Relaxed structures from a DFT study of the gas-phase addition WO2Cl2 + H2O → WO(OH)2Cl2

They can include metastable forms and fragments. Learned potentials proposed many of the starting structures.

A free molecule (2 Cl, 2 H, 3 O and 1 W atoms, singlet), relaxed in ωB97X-D3(BJ):
8
pbc="F F F"
W 0.356 -0.174 -0.045
Cl 0.02 -2.237 -0.955
Cl -0.852 1.734 0.67
O 0.118 0.656 -1.703
H -0.571 1.279 -1.957
O -0.159 -0.776 1.648
H -0.915 -0.488 2.172
O 2.004 0.006 0.169

The reactants' complex (2 Cl, 2 H, 3 O and 1 W atoms, singlet), relaxed in ωB97X-D3(BJ):
8
pbc="F F F"
W 0.782 -0.237 0.491
Cl 0.51 2.038 0.738
Cl 0.787 -1.526 -1.419
O 0.007 -1.053 1.745
O 2.424 -0.336 0.87
O -1.349 0.203 -0.51
H -1.529 -0.215 -1.363
H -1.632 1.127 -0.552
